Relaxed structures from a DFT study of Si on As's site at the coherent twin boundary on (111) in BAs (F-43m); a rotation twin

They can include metastable forms, forms that only their symmetry keeps from distorting, and reference structures, such as a clean host or a free molecule. Many lattices were held, and may come from another functional. Learned potentials proposed many of the starting structures, and made any amorphous part.

A periodic cell with the fault and a point defect at one site (143 As, 144 B and 1 Si atoms, charge -1), relaxed in r2SCAN:
288
Lattice="10.1538 -5.8623 0 0 11.7246 0 0 0 33.2042" pbc="T T T"
As 5.076 -2.929 2.057
As 8.464 -2.933 2.057
As 0.002 0.001 2.058
As 3.385 0.015 2.062
As 6.767 0.001 2.058
As 1.705 2.923 2.062
As 5.064 2.923 2.062
As 8.458 2.93 2.057
As 0.002 5.86 2.057
As 3.384 5.859 2.058
As 6.767 5.86 2.057
As 1.692 8.796 2.057
B 6.769 -3.908 2.743
B 1.697 -0.975 2.747
B 5.073 -0.975 2.747
B 8.461 -0.977 2.744
B 0.004 1.956 2.747
B 6.765 1.957 2.747
B 1.692 4.88 2.747
B 5.077 4.88 2.747
B 8.462 4.885 2.744
B 0 7.816 2.743
B 3.384 7.815 2.743
B 3.385 1.954 2.781
As 6.769 -3.909 4.816
As 1.692 -0.962 4.821
As 5.077 -0.963 4.821
As 8.462 -0.978 4.817
As 0.013 1.946 4.821
As 6.756 1.946 4.821
Si 3.384 1.954 4.815
As 1.705 4.877 4.821
As 5.063 4.877 4.821
As 8.46 4.884 4.817
As 0 7.816 4.817
As 3.384 7.817 4.817
B 8.463 -4.882 5.499
B 3.385 -1.951 5.499
B 6.765 -1.955 5.499
B 1.724 0.995 5.489
B 5.045 0.995 5.489
B 8.46 0.98 5.499
B 0.003 3.906 5.499
B 3.384 3.871 5.489
B 6.766 3.906 5.499
B 1.69 6.836 5.499
B 5.079 6.836 5.499
B 0.004 9.77 5.499
As 8.463 -4.886 7.572
As 3.384 -1.951 7.572
As 6.769 -1.953 7.572
As 1.692 0.977 7.558
As 5.076 0.977 7.558
As 8.459 0.976 7.572
As 0.002 3.906 7.572
As 3.384 3.907 7.557
As 6.766 3.906 7.572
As 1.693 6.838 7.572
As 5.075 6.838 7.572
As 0 9.772 7.572
B 5.076 -2.932 8.263
B 8.461 -2.931 8.264
B 0.004 0.002 8.267
B 3.384 0.005 8.262
B 6.764 0.002 8.267
B 1.696 2.928 8.262
B 5.072 2.928 8.262
B 8.461 2.931 8.264
B -0.001 5.862 8.264
B 3.384 5.856 8.266
B 6.769 5.862 8.264
B 1.692 8.793 8.263
As 5.077 -2.931 10.358
As 8.461 -2.932 10.358
As 0 -0.001 10.359
As 3.384 0.001 10.355
As 6.769 0 10.359
As 1.693 2.931 10.355
As 5.076 2.93 10.355
As 8.461 2.931 10.358
As 0 5.862 10.358
As 3.384 5.862 10.359
As 6.769 5.862 10.358
As 1.692 8.793 10.358
B 8.461 -4.886 11.057
B 3.384 -1.953 11.056
B 6.769 -1.954 11.057
B 1.692 0.977 11.056
B 5.076 0.977 11.056
B 8.461 0.976 11.057
B 0.001 3.907 11.056
B 3.384 3.907 11.056
B 6.768 3.907 11.056
B 1.692 6.839 11.057
B 5.076 6.839 11.057
B 0 9.77 11.057
As 8.461 -4.886 13.125
As 3.385 -1.954 13.124
As 6.769 -1.955 13.125
As 1.693 0.977 13.124
As 5.077 0.977 13.124
As 8.462 0.977 13.125
As 0 3.908 13.125
As 3.385 3.908 13.124
As 6.769 3.908 13.124
As 1.692 6.839 13.125
As 5.077 6.839 13.125
As 0 9.77 13.125
B 6.769 -3.909 13.818
B 1.692 -0.977 13.817
B 5.077 -0.977 13.817
B 8.462 -0.978 13.817
B 0 1.953 13.817
B 3.384 1.954 13.818
B 6.769 1.954 13.817
B 1.692 4.885 13.817
B 5.077 4.885 13.817
B 8.461 4.885 13.817
B 0 7.816 13.818
B 3.384 7.816 13.817
As 6.769 -3.909 15.89
As 1.692 -0.977 15.889
As 5.077 -0.977 15.889
As 8.462 -0.977 15.889
As 0 1.954 15.889
As 3.385 1.954 15.89
As 6.769 1.954 15.889
As 1.693 4.885 15.89
As 5.077 4.885 15.889
As 8.461 4.885 15.889
As 0 7.816 15.89
As 3.385 7.816 15.889
B 5.077 -2.931 16.582
B 8.462 -2.932 16.582
B 0 -0.001 16.582
B 3.385 0 16.582
B 6.769 0 16.582
B 1.692 2.931 16.582
B 5.077 2.931 16.582
B 8.461 2.931 16.582
B 0 5.862 16.582
B 3.385 5.862 16.582
B 6.769 5.862 16.582
B 1.692 8.793 16.582
As 5.077 -2.932 18.655
As 8.462 -2.932 18.655
As 0 0 18.655
As 3.385 0 18.655
As 6.769 -0.001 18.654
As 1.692 2.931 18.655
As 5.077 2.931 18.655
As 8.462 2.931 18.655
As 0 5.862 18.655
As 3.385 5.862 18.655
As 6.769 5.862 18.655
As 1.692 8.793 18.655
B 8.461 -4.886 19.347
B 3.384 -1.955 19.347
B 6.769 -1.955 19.347
B 1.692 0.977 19.347
B 5.077 0.976 19.347
B 8.461 0.977 19.347
B 0 3.908 19.347
B 3.385 3.908 19.347
B 6.769 3.908 19.347
B 1.692 6.839 19.347
B 5.077 6.839 19.347
B 0 9.77 19.347
As 8.462 -4.886 21.42
As 3.385 -1.955 21.42
As 6.769 -1.955 21.42
As 1.692 0.976 21.42
As 5.077 0.977 21.42
As 8.462 0.976 21.419
As 0 3.908 21.42
As 3.385 3.908 21.42
As 6.769 3.908 21.42
As 1.692 6.839 21.42
As 5.077 6.839 21.42
As 0 9.77 21.42
B 6.769 -3.909 22.112
B 1.692 -0.978 22.112
B 5.077 -0.978 22.111
B 8.461 -0.978 22.111
B 0 1.953 22.112
B 3.384 1.954 22.112
B 6.769 1.953 22.111
B 1.692 4.885 22.112
B 5.077 4.885 22.111
B 8.461 4.885 22.111
B 0 7.816 22.111
B 3.384 7.816 22.111
As 6.769 -3.909 24.183
As 1.693 -0.978 24.183
As 5.077 -0.978 24.183
As 8.462 -0.977 24.183
As 0 1.954 24.183
As 3.385 1.954 24.183
As 6.769 1.954 24.183
As 1.692 4.885 24.183
As 5.077 4.885 24.183
As 8.462 4.885 24.183
As 0 7.816 24.183
As 3.385 7.816 24.183
B 5.077 -2.932 24.875
B 8.461 -2.932 24.875
B 0 0 24.875
B 3.385 -0.001 24.876
B 6.769 0 24.875
B 1.692 2.931 24.876
B 5.077 2.931 24.876
B 8.461 2.931 24.875
B 0 5.862 24.875
B 3.385 5.862 24.875
B 6.769 5.862 24.875
B 1.692 8.793 24.875
As 5.077 -2.932 26.969
As 8.461 -2.931 26.97
As 0 0 26.969
As 3.384 0 26.97
As 6.769 0 26.969
As 1.692 2.931 26.97
As 5.076 2.931 26.97
As 8.461 2.931 26.969
As 0 5.862 26.969
As 3.384 5.861 26.969
As 6.769 5.862 26.969
As 1.692 8.793 26.97
B 6.769 -3.909 27.666
B 1.692 -0.978 27.666
B 5.077 -0.978 27.666
B 8.461 -0.977 27.665
B 0 1.954 27.666
B 3.385 1.954 27.666
B 6.769 1.954 27.666
B 1.692 4.885 27.666
B 5.077 4.885 27.666
B 8.462 4.885 27.665
B 0 7.816 27.666
B 3.384 7.815 27.665
As 6.769 -3.909 29.735
As 1.692 -0.977 29.735
As 5.076 -0.977 29.736
As 8.46 -0.977 29.735
As 0 1.954 29.736
As 3.384 1.954 29.737
As 6.768 1.954 29.736
As 1.692 4.884 29.736
As 5.076 4.884 29.736
As 8.462 4.885 29.735
As -0.001 7.816 29.735
As 3.384 7.815 29.735
B 8.462 -4.885 30.425
B 6.769 -1.954 30.425
B 10.152 -1.954 30.425
B 1.692 0.977 30.427
B 5.077 0.977 30.427
B 8.461 0.977 30.425
B 3.384 3.908 30.427
B 6.77 3.909 30.425
B 1.692 6.839 30.425
B 5.077 6.839 30.425
B 0 9.77 30.425
B 3.384 9.769 30.425
As 8.462 -4.886 32.499
As 3.384 -1.954 32.498
As 6.769 -1.954 32.499
As 1.694 0.977 32.501
As 5.075 0.978 32.501
As 8.461 0.977 32.499
As 0 3.907 32.498
As 3.384 3.906 32.501
As 6.769 3.907 32.498
As 1.692 6.838 32.499
As 5.076 6.838 32.499
As 0 9.77 32.499
B 8.461 -2.931 33.188
B 0.001 0 33.189
B 3.384 -0.004 33.192
B 6.768 0 33.189
B 1.689 2.932 33.192
B 5.08 2.933 33.192
B 8.462 2.931 33.188
B -0.001 5.862 33.188
B 3.384 5.861 33.189
B 6.77 5.862 33.188
B 1.693 8.793 33.188
B 5.076 8.793 33.188

A periodic cell with the fault and a point defect at one site (143 As, 144 B and 1 Si atoms, charge -1), relaxed in r2SCAN:
288
Lattice="10.1538 -5.8623 0 0 11.7246 0 0 0 33.2042" pbc="T T T"
As 5.077 -2.931 2.055
As 8.461 -2.931 2.055
As 0 0 2.055
As 3.384 0 2.055
As 6.769 0 2.055
As 1.692 2.931 2.055
As 5.077 2.931 2.055
As 8.461 2.931 2.055
As 0 5.862 2.055
As 3.384 5.862 2.055
As 6.769 5.862 2.055
As 1.692 8.793 2.055
B 6.769 -3.908 2.746
B 1.692 -0.977 2.747
B 5.077 -0.977 2.747
B 8.461 -0.977 2.747
B 0 1.954 2.747
B 3.385 1.954 2.747
B 6.769 1.954 2.747
B 1.692 4.885 2.747
B 5.077 4.885 2.747
B 8.461 4.885 2.747
B 0 7.816 2.746
B 3.385 7.816 2.747
As 6.769 -3.909 4.819
As 1.692 -0.977 4.82
As 5.077 -0.977 4.82
As 8.462 -0.977 4.82
As 0 1.954 4.82
As 3.385 1.954 4.82
As 6.769 1.954 4.82
As 1.692 4.885 4.82
As 5.077 4.885 4.82
As 8.461 4.885 4.82
As 0 7.816 4.819
As 3.385 7.816 4.82
B 8.461 -4.885 5.51
B 3.385 -1.954 5.511
B 6.769 -1.955 5.51
B 1.692 0.977 5.511
B 5.077 0.977 5.511
B 8.462 0.977 5.51
B 0 3.908 5.511
B 3.385 3.908 5.511
B 6.769 3.908 5.511
B 1.692 6.839 5.51
B 5.077 6.839 5.51
B 0 9.77 5.51
As 8.461 -4.886 7.582
As 3.385 -1.954 7.582
As 6.77 -1.955 7.582
As 1.692 0.977 7.583
As 5.077 0.977 7.583
As 8.462 0.976 7.582
As 0.001 3.908 7.582
As 3.385 3.908 7.583
As 6.769 3.908 7.582
As 1.693 6.839 7.582
As 5.077 6.839 7.582
As 0 9.77 7.582
B 5.077 -2.931 8.274
B 8.462 -2.932 8.274
B 3.385 0 8.275
B 6.771 -0.001 8.273
B 1.693 2.931 8.275
B 5.077 2.931 8.275
B 8.462 2.93 8.274
B 0.001 5.862 8.274
B 3.385 5.863 8.273
B 6.769 5.862 8.274
B 1.693 8.793 8.274
B -0.001 11.724 8.273
As 5.078 -2.931 10.369
As 8.463 -2.932 10.369
As 0.001 0 10.367
As 3.385 0.001 10.37
As 6.77 0 10.367
As 1.695 2.93 10.37
As 5.076 2.93 10.37
As 8.462 2.93 10.369
As 0.001 5.862 10.369
As 3.386 5.862 10.367
As 6.77 5.861 10.369
As 1.693 8.794 10.369
B 8.462 -4.886 11.063
B 3.385 -1.954 11.064
B 6.771 -1.954 11.063
B 1.69 0.975 11.067
B 5.08 0.975 11.067
B 8.462 0.976 11.063
B 0.002 3.907 11.063
B 3.385 3.911 11.067
B 6.769 3.907 11.064
B 1.694 6.839 11.063
B 5.077 6.839 11.063
B 0 9.77 11.063
As 8.465 -4.885 13.133
As 3.385 -1.952 13.134
As 6.768 -1.952 13.134
As 1.707 0.984 13.138
As 5.065 0.985 13.138
As 8.46 0.978 13.133
As 0.003 3.906 13.134
As 3.385 3.893 13.138
As 6.768 3.906 13.134
As 1.694 6.836 13.133
As 5.077 6.836 13.134
As 0.003 9.772 13.134
B 6.77 -3.909 13.819
B 1.693 -0.973 13.823
B 5.078 -0.973 13.822
B 8.463 -0.978 13.819
B 0.005 1.951 13.822
B 6.766 1.951 13.822
B 1.697 4.883 13.823
B 5.073 4.883 13.822
B 8.461 4.884 13.82
B 0.001 7.816 13.819
B 3.386 7.817 13.819
B 3.385 1.954 13.858
As 6.77 -3.909 15.893
As 1.706 -0.97 15.897
As 5.065 -0.97 15.897
As 8.461 -0.977 15.893
As 0.014 1.961 15.897
Si 3.385 1.954 15.892
As 6.756 1.961 15.897
As 1.693 4.87 15.897
As 5.078 4.87 15.897
As 8.463 4.885 15.893
As 0.001 7.816 15.893
As 3.385 7.815 15.893
B 5.08 -2.929 16.575
B 8.464 -2.935 16.575
B 0.003 0.001 16.575
B 3.385 0.036 16.566
B 6.767 0.001 16.575
B 1.725 2.912 16.566
B 5.045 2.913 16.566
B 8.46 2.927 16.575
B 0.004 5.862 16.575
B 3.385 5.859 16.575
B 6.766 5.862 16.575
B 1.691 8.796 16.575
As 5.076 -2.93 18.65
As 8.464 -2.931 18.65
As 0.003 0.001 18.649
As 3.385 0 18.636
As 6.767 0.001 18.649
As 1.693 2.931 18.636
As 5.077 2.931 18.636
As 0.001 5.86 18.65
As 3.385 5.859 18.649
As 6.769 5.86 18.65
As 8.46 2.931 18.65
As 1.694 8.794 18.65
B 8.462 -4.886 19.34
B 6.77 -1.954 19.34
B 3.385 -1.949 19.343
B 1.697 0.979 19.338
B 5.073 0.979 19.338
B 8.462 0.976 19.34
B 0.005 3.905 19.343
B 3.385 3.903 19.338
B 6.765 3.905 19.343
B 1.693 6.839 19.34
B 5.077 6.839 19.34
B 0 9.77 19.34
As 8.462 -4.886 21.413
As 3.385 -1.955 21.414
As 6.769 -1.954 21.413
As 1.693 0.977 21.41
As 5.077 0.977 21.41
As 8.461 0.977 21.413
As 0 3.908 21.414
As 3.385 3.907 21.41
As 6.77 3.908 21.414
As 1.693 6.839 21.413
As 5.077 6.839 21.413
As 0 9.771 21.413
B 6.769 -3.909 22.105
B 1.693 -0.977 22.106
B 5.077 -0.977 22.106
B 8.462 -0.977 22.107
B 0.001 1.954 22.106
B 3.385 1.954 22.104
B 6.768 1.953 22.106
B 1.693 4.884 22.105
B 5.076 4.884 22.105
B 8.462 4.885 22.107
B 0 7.816 22.105
B 3.385 7.816 22.107
As 6.77 -3.909 24.177
As 1.693 -0.977 24.176
As 5.077 -0.977 24.177
As 8.461 -0.977 24.177
As 0 1.954 24.176
As 3.385 1.954 24.175
As 6.769 1.954 24.176
As 1.693 4.885 24.176
As 5.077 4.885 24.176
As 8.462 4.885 24.177
As 0 7.816 24.177
As 3.385 7.815 24.177
B 5.077 -2.932 24.871
B 8.462 -2.931 24.871
B 0.001 0 24.871
B 3.385 0 24.87
B 6.769 0 24.871
B 1.693 2.931 24.87
B 5.077 2.931 24.87
B 8.461 2.931 24.871
B 0 5.862 24.871
B 3.385 5.861 24.871
B 6.769 5.862 24.871
B 1.692 8.793 24.871
As 5.077 -2.932 26.964
As 8.461 -2.932 26.964
As 0 0 26.965
As 3.385 0 26.964
As 6.769 0 26.965
As 1.692 2.931 26.964
As 5.077 2.931 26.964
As 8.461 2.931 26.964
As 0 5.862 26.964
As 3.384 5.862 26.965
As 6.769 5.862 26.964
As 1.692 8.793 26.964
B 6.769 -3.909 27.662
B 1.693 -0.977 27.662
B 5.077 -0.977 27.662
B 8.461 -0.977 27.662
B 0 1.954 27.662
B 3.385 1.954 27.662
B 6.769 1.954 27.662
B 1.692 4.885 27.662
B 5.077 4.885 27.662
B 8.462 4.885 27.662
B 0 7.816 27.662
B 3.385 7.816 27.662
As 6.769 -3.909 29.731
As 1.692 -0.977 29.731
As 5.077 -0.977 29.731
As 8.461 -0.977 29.731
As 0 1.954 29.731
As 3.384 1.954 29.731
As 6.769 1.954 29.731
As 1.692 4.885 29.731
As 5.076 4.885 29.731
As 8.461 4.885 29.731
As 0 7.816 29.731
As 3.384 7.816 29.731
B 8.461 -4.885 30.423
B 3.384 -1.954 30.423
B 6.769 -1.954 30.423
B 1.692 0.977 30.423
B 5.077 0.977 30.423
B 8.461 0.977 30.423
B 0 3.908 30.423
B 3.384 3.908 30.423
B 6.769 3.908 30.423
B 1.692 6.839 30.423
B 5.077 6.839 30.423
B 0 9.77 30.423
As 8.461 -4.886 32.495
As 3.384 -1.954 32.495
As 6.769 -1.954 32.495
As 1.692 0.977 32.495
As 5.077 0.977 32.495
As 8.461 0.977 32.495
As 0 3.908 32.495
As 3.384 3.908 32.495
As 6.769 3.908 32.495
As 1.692 6.839 32.495
As 5.076 6.839 32.495
As 0 9.77 32.495
B 5.077 -2.931 33.187
B 8.461 -2.931 33.187
B 0 0 33.187
B 3.384 0 33.187
B 6.769 0 33.187
B 1.692 2.931 33.187
B 5.077 2.931 33.187
B 8.461 2.931 33.187
B 0 5.862 33.187
B 3.384 5.862 33.187
B 6.769 5.862 33.187
B 1.692 8.793 33.187

A periodic cell with the fault and a point defect at one site (143 As, 144 B and 1 Si atoms, charge -1), relaxed in r2SCAN:
288
Lattice="10.1538 -5.8623 0 0 11.7246 0 0 0 33.2042" pbc="T T T"
B 0 0 0.019
As 5.078 -2.932 2.054
As 8.475 -2.939 2.058
Si 0 0 2.053
As 3.372 -0.007 2.058
As 6.77 0 2.054
As 1.679 2.924 2.058
As 5.076 2.931 2.055
As 8.462 2.946 2.058
As 0 5.864 2.054
As 3.385 5.862 2.054
As 6.782 5.855 2.058
As 1.692 8.809 2.058
B 6.772 -3.909 2.736
B 1.661 -0.958 2.728
B 5.076 -0.973 2.736
B 8.46 -0.98 2.736
B 0 1.918 2.728
B 3.382 1.953 2.736
B 6.773 1.954 2.736
B 1.695 4.882 2.736
B 5.079 4.889 2.736
B 8.493 4.904 2.728
B 0 7.82 2.736
B 3.381 7.816 2.736
As 6.772 -3.91 4.81
As 1.692 -0.977 4.797
As 5.075 -0.978 4.811
As 8.463 -0.978 4.811
As 0 1.954 4.797
As 3.382 1.953 4.81
As 6.77 1.956 4.811
As 1.691 4.884 4.811
As 5.079 4.885 4.811
As 8.462 4.886 4.797
As 0 7.82 4.81
As 3.384 7.818 4.811
B 8.466 -4.888 5.499
B 3.38 -1.951 5.504
B 6.769 -1.954 5.501
B 1.688 0.975 5.499
B 5.077 0.978 5.501
B 8.462 0.977 5.501
B 0.001 3.903 5.504
B 3.385 3.908 5.501
B 6.774 3.911 5.504
B 1.692 6.84 5.501
B 5.077 6.84 5.501
B 0 9.776 5.499
As 8.462 -4.886 7.569
As 3.385 -1.954 7.573
As 6.77 -1.955 7.573
As 1.692 0.977 7.569
As 5.077 0.977 7.573
As 8.462 0.978 7.573
As 0 3.909 7.573
As 3.385 3.908 7.573
As 6.769 3.908 7.573
As 1.692 6.84 7.573
As 5.078 6.839 7.573
As 0 9.771 7.569
B 5.077 -2.931 8.268
B 8.462 -2.932 8.266
B 0 0 8.265
B 3.384 0 8.266
B 6.77 0 8.266
B 1.692 2.931 8.266
B 5.077 2.931 8.268
B 8.462 2.932 8.266
B 0 5.863 8.268
B 3.385 5.862 8.266
B 6.77 5.862 8.266
B 1.692 8.794 8.266
As 5.078 -2.931 10.361
As 8.462 -2.931 10.36
As 0 0 10.359
As 3.385 0 10.36
As 6.77 0 10.36
As 1.693 2.931 10.36
As 5.077 2.931 10.361
As 8.462 2.931 10.36
As 0 5.863 10.361
As 3.385 5.862 10.36
As 6.77 5.863 10.36
As 1.693 8.794 10.36
B 8.462 -4.885 11.058
B 3.385 -1.954 11.058
B 6.77 -1.954 11.059
B 1.692 0.977 11.058
B 5.077 0.977 11.059
B 8.462 0.977 11.059
B 0 3.908 11.058
B 3.385 3.908 11.059
B 6.77 3.908 11.058
B 1.693 6.84 11.059
B 5.077 6.839 11.059
B 0 9.771 11.058
As 8.462 -4.885 13.127
As 3.385 -1.954 13.127
As 6.77 -1.954 13.127
As 1.693 0.977 13.127
As 5.078 0.977 13.127
As 8.462 0.977 13.127
As 0.001 3.908 13.127
As 3.385 3.908 13.127
As 6.77 3.908 13.127
As 1.693 6.84 13.127
As 5.078 6.839 13.127
As 0.001 9.771 13.127
B 6.77 -3.908 13.819
B 1.693 -0.977 13.819
B 5.077 -0.977 13.819
B 8.462 -0.977 13.819
B 0 1.954 13.819
B 3.385 1.954 13.819
B 6.77 1.954 13.819
B 1.693 4.885 13.819
B 5.077 4.885 13.819
B 8.462 4.885 13.819
B 0 7.817 13.819
B 3.385 7.817 13.819
As 6.77 -3.908 15.891
As 1.693 -0.977 15.891
As 5.078 -0.977 15.891
As 8.462 -0.977 15.892
As 0.001 1.954 15.891
As 3.385 1.954 15.891
As 6.77 1.954 15.891
As 1.693 4.885 15.891
As 5.077 4.885 15.891
As 8.462 4.885 15.891
As 0.001 7.817 15.891
As 3.385 7.817 15.891
B 5.077 -2.931 16.584
B 8.462 -2.931 16.584
B 0 0 16.584
B 3.385 0 16.584
B 6.77 0 16.584
B 1.693 2.931 16.584
B 5.077 2.931 16.584
B 8.462 2.931 16.584
B 0 5.862 16.584
B 3.385 5.862 16.584
B 6.77 5.862 16.584
B 1.693 8.794 16.584
As 5.077 -2.931 18.656
As 8.462 -2.931 18.656
As 0 0 18.656
As 3.385 0 18.656
As 6.77 0 18.656
As 1.693 2.931 18.656
As 5.077 2.931 18.656
As 8.462 2.931 18.656
As 0.001 5.863 18.656
As 3.385 5.863 18.656
As 6.77 5.863 18.656
As 1.693 8.794 18.656
B 8.462 -4.885 19.348
B 3.385 -1.954 19.348
B 6.77 -1.954 19.348
B 1.693 0.977 19.348
B 5.077 0.977 19.348
B 8.462 0.977 19.348
B 0 3.908 19.348
B 3.385 3.908 19.348
B 6.77 3.908 19.348
B 1.693 6.84 19.348
B 5.077 6.84 19.348
B 0 9.771 19.348
As 8.462 -4.885 21.421
As 3.385 -1.954 21.421
As 6.77 -1.954 21.421
As 1.693 0.977 21.421
As 5.077 0.978 21.421
As 8.462 0.977 21.421
As 0 3.908 21.421
As 3.385 3.909 21.421
As 6.77 3.909 21.421
As 1.693 6.84 21.421
As 5.077 6.84 21.421
As 0 9.771 21.421
B 6.769 -3.908 22.112
B 1.692 -0.977 22.113
B 5.077 -0.977 22.112
B 8.462 -0.977 22.112
B 0 1.954 22.112
B 3.385 1.954 22.112
B 6.77 1.954 22.112
B 1.693 4.885 22.112
B 5.077 4.886 22.112
B 8.462 4.886 22.112
B 0 7.817 22.112
B 3.385 7.817 22.112
As 6.77 -3.908 24.184
As 1.693 -0.977 24.184
As 5.077 -0.976 24.183
As 8.462 -0.977 24.184
As 0.001 1.954 24.184
As 3.385 1.955 24.184
As 6.77 1.955 24.183
As 1.693 4.885 24.184
As 5.078 4.886 24.183
As 8.462 4.886 24.184
As 0.001 7.817 24.184
As 3.385 7.817 24.183
B 5.077 -2.93 24.875
B 8.462 -2.931 24.876
B 0 0 24.877
B 3.385 0 24.876
B 6.77 0 24.876
B 1.693 2.931 24.876
B 5.078 2.932 24.876
B 8.462 2.931 24.876
B 0 5.862 24.875
B 3.385 5.863 24.876
B 6.77 5.863 24.876
B 1.693 8.794 24.876
As 5.077 -2.931 26.97
As 8.462 -2.931 26.971
As 0 0 26.971
As 3.385 0.001 26.97
As 6.769 0 26.97
As 1.693 2.931 26.97
As 5.078 2.932 26.97
As 8.462 2.932 26.971
As 0 5.862 26.969
As 3.385 5.863 26.97
As 6.77 5.863 26.97
As 1.692 8.794 26.971
B 6.769 -3.907 27.665
B 1.693 -0.977 27.667
B 5.077 -0.976 27.666
B 8.462 -0.977 27.666
B 0.001 1.955 27.667
B 3.386 1.955 27.665
B 6.77 1.955 27.666
B 1.693 4.885 27.666
B 5.078 4.886 27.666
B 8.462 4.886 27.667
B 0 7.815 27.665
B 3.385 7.817 27.666
As 6.77 -3.908 29.735
As 1.691 -0.976 29.738
As 5.077 -0.977 29.736
As 8.462 -0.977 29.736
As 0 1.953 29.738
As 3.384 1.954 29.735
As 6.77 1.955 29.736
As 1.692 4.885 29.736
As 5.078 4.886 29.736
As 8.463 4.886 29.738
As 0 7.817 29.735
As 3.384 7.817 29.736
B 8.459 -4.883 30.429
B 3.384 -1.953 30.426
B 6.769 -1.954 30.425
B 1.696 0.979 30.429
B 5.077 0.978 30.425
B 8.462 0.977 30.425
B 0 3.908 30.426
B 3.386 3.908 30.425
B 6.77 3.909 30.426
B 1.692 6.839 30.425
B 5.077 6.84 30.425
B 0 9.768 30.429
As 8.475 -4.893 32.503
As 3.382 -1.952 32.5
As 6.771 -1.956 32.499
As 1.679 0.97 32.503
As 5.074 0.976 32.499
As 8.462 0.98 32.499
As 0 3.906 32.5
As 3.383 3.907 32.499
As 6.772 3.91 32.5
As 1.692 6.842 32.499
As 5.08 6.839 32.499
As 0 9.786 32.503
B 5.076 -2.93 33.185
B 8.461 -2.935 33.188
B 3.381 0.003 33.188
B 6.769 0 33.184
B 1.693 2.927 33.188
B 5.078 2.932 33.185
B 8.466 2.934 33.188
B 0 5.862 33.185
B 3.385 5.863 33.184
B 6.773 5.866 33.188
B 1.688 8.796 33.188
